Relaxed point defects in BiIn4Te3 (I4/mmm)

Each is one defect in a periodic cell, named by the atoms that it adds and removes. Nearby atoms may have rearranged, and its site needn't be the most stable one. Unless it was free, the lattice is the bulk crystal's, which may come from another functional.

One interstitial N atom (Bi8In32NTe24), relaxed in r2SCAN+rVV10 with the lattice free:
65
Lattice="-0.062 12.435 0.0562 6.1932 -6.193 12.3122 24.7597 -0.0129 24.6246" pbc="T T T"
In 3.098 9.289 3.213
In 5.853 3.054 6.121
In 3.187 0.023 6.162
In 3.052 6.234 6.182
Te 6.087 6.3 6.177
In 6.238 0.032 9.201
In 6.168 6.22 9.242
Te 6.098 3.131 9.339
Te 9.257 6.289 9.339
Te 6.149 9.368 9.254
In 9.327 3.06 9.502
In 6.21 -3.094 12.281
Bi 6.197 0.019 12.303
In 9.303 0.015 12.303
Te 9.244 3.143 12.437
Bi 6.155 6.231 12.354
In 9.263 6.262 12.377
Te 9.268 9.358 12.366
In 9.416 -3.115 15.413
Te 9.303 0.006 15.411
In 12.434 -0.046 15.398
Te 12.382 3.084 15.411
In 12.409 6.184 15.399
Te 9.304 6.218 15.463
Te 12.519 9.291 15.488
In 15.636 9.125 15.728
N 16.099 8.662 17.875
In 15.526 0.341 18.434
In 15.615 6.537 18.371
In 18.223 9.146 18.371
In 12.346 3.142 18.494
Bi 15.451 3.308 18.514
Te 12.466 6.312 18.491
Te 18.449 12.294 18.491
Bi 14.864 -2.477 19.02
In 18.549 -0.043 21.514
Te 18.566 3.086 21.548
In 18.574 6.187 21.548
Te 15.457 6.326 21.497
Te 18.435 9.304 21.497
In 15.457 3.125 21.598
In 21.681 3.08 21.635
In 18.566 -3.11 24.615
Bi 18.561 -0.004 24.616
In 21.672 -0.016 24.593
Te 21.683 3.078 24.617
In 18.59 3.108 24.659
Bi 18.538 6.222 24.652
In 21.651 6.17 24.659
Te 21.596 9.299 24.678
In 24.692 9.303 24.689
In 21.696 -3.221 27.725
Te 21.699 -0.071 27.66
In 24.815 -0.054 27.689
Te 24.833 3.062 27.66
In 24.771 6.159 27.711
Te 21.663 6.049 27.8
Te 24.736 9.263 27.775
In 24.751 -3.186 30.787
Bi 27.871 -3.11 30.841
Te 24.848 -0.087 30.77
Bi 27.645 3.116 30.827
Te 27.868 0.002 33.86
In 27.829 3.111 33.91
Te 27.778 6.225 33.878
